Relaxed surfaces of Y12BiTa3O28 (P2)

Miller indices refer to the conventional cell with roughly a = 7.5 Å, b = 7.5 Å, c = 10.5 Å, beta = 90.1°. A slab's termination, or an adsorbate's site, needn't be the most stable one. Unless it was free, the lattice is the bulk crystal's, which may come from another functional.

A (10-1) slab (2 Bi, 56 O, 6 Ta and 24 Y atoms), relaxed in r2SCAN with the first 38 atoms held:
88
Lattice="7.5075 0 0 0 12.863 0 0 0 26.681" pbc="T T F"
O 3.76 6.322 11.141
O 0.005 12.844 11.123
O 1.542 9.735 11.251
O 6.163 9.862 11.316
Y 1.997 11.908 11.74
Y 0.242 2.148 11.841
Ta 3.768 2.148 11.841
Y 3.513 8.58 11.841
Ta 7.498 8.58 11.841
Y 5.514 11.976 11.805
Y 5.514 5.183 11.877
Y 1.997 5.251 11.942
O 6.163 7.297 12.367
O 1.542 7.424 12.432
O 3.76 10.837 12.542
O 0.005 4.315 12.559
O 2.22 1.237 12.778
O 5.097 1.261 12.915
O 3.748 3.857 12.855
O 0.001 9.092 13.766
O 1.362 11.657 13.886
O 5.975 11.676 14.007
O 7.5 2.008 14.214
O 3.751 8.537 14.157
O 2.204 5.525 14.311
O 5.33 5.483 14.255
Y 5.768 7.642 14.744
Y 1.741 7.689 14.829
Bi 3.757 4.296 14.899
Y 7.467 4.296 14.899
Ta 0.011 10.728 14.899
Y 3.985 10.728 14.899
Y 1.741 0.903 14.97
Y 5.768 0.95 15.054
O 2.204 3.067 15.488
O 5.33 3.109 15.544
O 3.751 0.055 15.642
O 7.5 6.585 15.585
O 0.006 4.652 7.669
O 1.508 7.37 7.901
O 5.918 7.384 7.986
O 5.385 1.183 8.089
O 2.156 1.235 8.154
O 3.75 4.337 8.306
O 0.003 10.613 8.3
Ta 0.025 6.348 8.573
Bi 3.757 0.092 8.732
Y 5.755 3.431 8.694
Y 1.749 3.494 8.754
Y 4.001 6.426 8.944
Y 7.47 12.853 8.888
Y 1.673 9.38 8.968
Y 5.85 9.433 9.057
O 2.257 11.622 9.304
O 5.291 11.665 9.365
O 7.507 2.245 9.485
O 3.762 8.703 9.567
O 6.001 5.47 9.723
O 1.298 5.489 9.832
O 0.002 8.051 9.946
O 3.749 0.456 10.783
O 5.141 3.01 10.808
O 2.226 3.054 10.913
O 5.956 9.798 15.772
O 1.324 9.848 15.948
O 7.389 12.462 16.061
O 5.006 7.378 16.85
O 3.746 4.746 16.926
O 2.23 7.398 17
O 1.635 1.053 17.249
O 0.053 4.203 17.16
O 3.669 10.591 17.22
Y 2.085 3.31 17.748
Y 0.263 6.431 17.792
Y 5.545 3.48 17.931
Y 5.482 9.396 17.934
Y 3.455 12.792 17.867
Ta 0.044 12.793 18.014
Y 1.964 9.415 18.072
Ta 3.78 6.509 18.154
O 3.882 2.11 18.318
O 6.027 11.718 18.321
O 7.466 8.533 18.423
O 6.838 1.584 18.468
O 1.485 11.757 18.749
O 2.178 5.494 18.783
O 5.305 5.533 18.848
O 3.752 8.231 19.042

A (101) slab (2 Bi, 56 O, 6 Ta and 24 Y atoms), relaxed in r2SCAN with the first 38 atoms held:
88
Lattice="7.5075 0 0 0 12.957 0 0 0 26.6148" pbc="T T F"
O 3.76 0.024 11.131
O 0.005 6.456 11.051
O 5.975 9.563 11.203
O 1.362 9.456 11.261
Y 5.514 7.386 11.646
Y 1.997 7.347 11.732
Bi 3.757 4.24 11.805
Y 7.467 4.24 11.805
Ta 0.011 10.718 11.805
Y 3.985 10.718 11.805
Y 1.997 1.133 11.878
Y 5.514 1.094 11.963
O 1.362 11.981 12.349
O 5.975 11.874 12.406
O 3.76 8.456 12.478
O 0.005 2.024 12.558
O 5.33 5.24 12.713
O 2.204 5.201 12.771
O 3.748 2.454 12.893
O 0.001 10.188 13.722
O 6.163 7.62 13.803
O 1.542 7.601 13.944
O 3.751 10.739 14.118
O 7.5 4.347 14.191
O 2.22 0.876 14.29
O 5.097 0.755 14.357
Y 1.741 11.653 14.697
Y 0.242 2.061 14.841
Ta 3.768 2.061 14.841
Y 3.513 8.539 14.841
Ta 7.498 8.539 14.841
Y 5.768 11.589 14.769
Y 5.768 5.489 14.913
Y 1.741 5.425 14.984
O 5.097 3.366 15.325
O 2.22 3.246 15.392
O 7.5 12.731 15.49
O 3.751 6.339 15.564
O 7.504 1.706 7.67
O 5.957 11.951 7.897
O 2.236 5.318 7.984
O 1.556 11.907 7.978
O 4.475 7.991 8.24
O 3.771 2.032 8.312
O 5.142 5.195 8.38
O 7.366 8.563 8.429
Y 1.764 2.926 8.641
Ta 7.469 12.954 8.58
Y 5.768 2.909 8.747
Ta 3.698 6.363 8.688
Y 0.303 6.357 8.837
Y 5.709 9.908 8.811
Y 3.475 12.871 8.934
Y 1.624 9.769 9.038
O 0.052 4.137 9.422
O 2.11 7.511 9.437
O 3.689 10.614 9.576
O 1.522 0.893 9.703
O 6.236 0.883 9.85
O 7.495 11.25 9.918
O 3.867 6.117 10.643
O 2.202 3.322 10.832
O 5.363 3.261 10.92
O 1.548 9.466 15.723
O 6.182 9.407 15.894
O 0.124 6.785 15.992
O 3.733 1.64 16.773
O 2.279 11.884 16.877
O 7.447 2.191 17.036
O 5.306 11.849 16.955
O 5.872 5.323 17.165
O 3.835 8.638 17.153
Y 5.408 3.068 17.583
Y 7.445 12.842 17.714
Y 1.933 2.942 17.828
Y 4.044 6.457 17.79
Ta 7.457 6.442 17.942
Y 2.004 9.802 17.91
Y 5.551 9.817 18.032
Bi 3.746 12.804 18.09
O 3.616 4.272 18.19
O 1.486 7.495 18.268
O 0.655 4.785 18.396
O 0.035 10.716 18.381
O 2.006 0.904 18.75
O 5.429 0.963 18.716
O 6.022 7.471 18.686
O 3.749 10.888 19.004

A (011) slab (2 Bi, 56 O, 6 Ta and 24 Y atoms), relaxed in r2SCAN with the first 38 atoms held:
88
Lattice="7.4744 0 0 0.0812 12.929 0 0 0 27.4097" pbc="T T F"
O 0.222 12.853 11.531
O 0.155 6.362 11.592
O 5.598 9.919 11.721
O 1.83 3.365 11.791
O 5.563 3.434 11.752
O 1.904 9.829 11.8
Y 7.434 2.115 12.39
Y 5.511 5.556 12.393
Y 5.582 12.023 12.367
Y 7.474 8.695 12.553
Y 3.697 2.389 12.774
Y 1.796 5.407 12.811
Y 3.737 8.86 12.783
Y 1.871 11.899 12.771
O 1.83 1.081 13.43
O 5.564 1.141 13.377
O 1.876 7.511 13.439
O 5.57 7.614 13.38
O 3.882 4.594 13.646
O 3.98 11.053 13.648
O 7.25 11.093 13.599
O 7.127 4.754 13.762
O 3.512 2.495 15.143
O 3.494 8.962 15.139
O 1.83 4.994 15.244
O 0.225 8.904 15.16
O 1.925 11.56 15.163
O 0.267 2.553 15.332
Y 1.882 0.997 15.645
Y 5.597 1.441 15.64
Ta 7.434 4.429 15.634
Y 1.892 7.436 15.639
Bi 7.474 10.9 15.644
Ta 3.697 4.441 15.651
Y 5.603 7.858 15.653
Ta 3.737 10.906 15.653
O 3.991 6.318 15.971
O 4.106 12.772 15.956
O 6.495 0.982 8.098
O 0.246 4.414 8.994
O 3.241 4.815 9.044
O 0.218 11.17 8.985
O 1.827 0.557 9.11
O 2.094 7.492 9.149
O 4.713 8.088 9.064
O 3.508 11.115 9.16
Ta 7.356 0.158 9.438
O 3.999 1.945 9.529
Bi 7.447 6.556 9.483
Y 1.874 3.093 9.568
Y 5.756 3.388 9.56
Ta 3.726 6.556 9.643
Y 1.772 9.705 9.592
Y 5.71 10.03 9.568
Ta 3.62 0.057 9.701
O 5.495 5.637 10.028
O 5.58 12.392 10.059
O 7.409 2.081 10.21
O 7.368 8.725 10.174
O 3.397 0.01 11.521
O 3.503 6.633 11.5
O 5.565 3.918 15.93
O 7.241 6.378 16.099
O 5.53 10.245 16.093
O 7.303 12.878 16.178
O 3.357 4.098 17.491
O 3.372 10.649 17.522
O 0.175 4.25 17.618
O 0.158 10.566 17.734
O 1.852 1.277 17.814
O 5.476 1.416 17.799
O 1.747 7.806 17.857
O 5.746 7.899 17.89
Y 7.418 6.336 18.391
Y 5.341 9.986 18.502
Y 7.372 0.213 18.669
Y 3.662 0.346 18.835
Y 3.724 6.755 18.767
Y 5.499 3.319 18.869
Y 1.96 9.889 18.928
Y 1.804 3.309 18.978
O 5.51 5.505 19.249
O 5.566 11.99 19.285
O 1.87 5.564 19.458
O 1.868 12.021 19.533
O 7.351 2.266 19.622
O 3.758 8.833 19.598
O 3.695 2.33 19.74

A (100) slab (2 Bi, 56 O, 6 Ta and 24 Y atoms), relaxed in r2SCAN with the first 38 atoms held:
88
Lattice="7.5075 0 0 0 10.5263 0 0 0 30.8011" pbc="T T F"
O 1.362 3.831 11.906
O 5.097 9.094 11.98
O 3.748 0.716 13.441
Y 5.514 2.363 13.415
Y 1.741 7.609 13.446
O 0.005 1.26 13.466
Y 1.997 2.381 13.507
O 3.76 3.717 13.477
O 0.001 5.849 13.494
O 3.751 6.528 13.5
Y 5.768 7.598 13.541
O 7.5 8.947 13.472
O 6.163 3.798 15.042
O 2.204 9.068 15.124
O 1.542 3.864 15.168
O 5.33 9.07 15.194
Y 3.513 5.148 15.359
Ta 7.498 5.148 15.359
Bi 3.757 10.411 15.359
Y 7.467 10.411 15.359
O 5.33 1.225 15.524
O 2.204 1.227 15.594
O 1.542 6.431 15.55
O 6.163 6.497 15.677
O 7.5 1.349 17.247
Y 5.768 2.698 17.177
O 3.751 3.768 17.219
O 0.001 4.446 17.224
O 3.76 6.578 17.241
Y 1.997 7.915 17.211
Y 1.741 2.687 17.273
Y 5.514 7.933 17.304
O 0.005 9.036 17.253
O 3.748 9.58 17.278
O 5.097 1.202 18.738
O 1.362 6.464 18.812
O 2.22 1.142 18.863
O 5.975 6.41 18.921
O 2.039 9.214 7.763
O 5.453 9.2 7.799
Bi 3.754 10.499 7.866
O 5.341 1.337 8.027
O 2.201 1.347 8.089
Y 7.483 10.499 8.209
O 0.002 4.347 9.677
O 7.503 1.358 9.815
Y 5.719 2.774 9.782
Y 2.057 8.049 9.835
O 7.497 9.072 9.845
O 3.752 9.74 9.798
Y 1.784 2.781 9.857
O 3.754 6.792 9.918
Y 5.437 8.076 9.933
O 3.75 3.661 10.008
O 5.18 1.223 11.312
O 1.337 6.538 11.292
O 2.219 1.199 11.405
Ta 0.008 5.133 11.448
O 6.01 6.477 11.387
Y 3.969 5.186 11.601
Ta 3.77 10.487 11.638
Y 0.215 10.424 11.72
O 5.982 3.889 11.818
O 2.234 9.158 11.844
Ta 0.008 5.081 19.037
Y 3.967 5.13 19.015
Y 0.226 10.374 19.125
O 5.973 3.835 19.255
Ta 3.761 10.443 19.276
O 1.401 3.808 19.375
O 2.238 9.105 19.378
O 5.063 9.019 19.495
O 0.003 1.363 20.689
Y 5.555 2.279 20.835
Y 1.673 7.52 20.824
O 7.47 8.755 20.828
Y 1.95 2.296 20.948
O 3.759 3.707 20.907
O 7.484 5.784 20.919
O 3.72 6.493 20.894
Y 5.783 7.499 20.939
O 3.759 0.737 21.032
O 6.348 3.632 22.464
Y 3.455 5.082 22.527
O 1.579 3.798 22.654
Ta 7.496 5.108 22.679
O 1.606 6.354 22.869
O 5.993 6.248 23.037
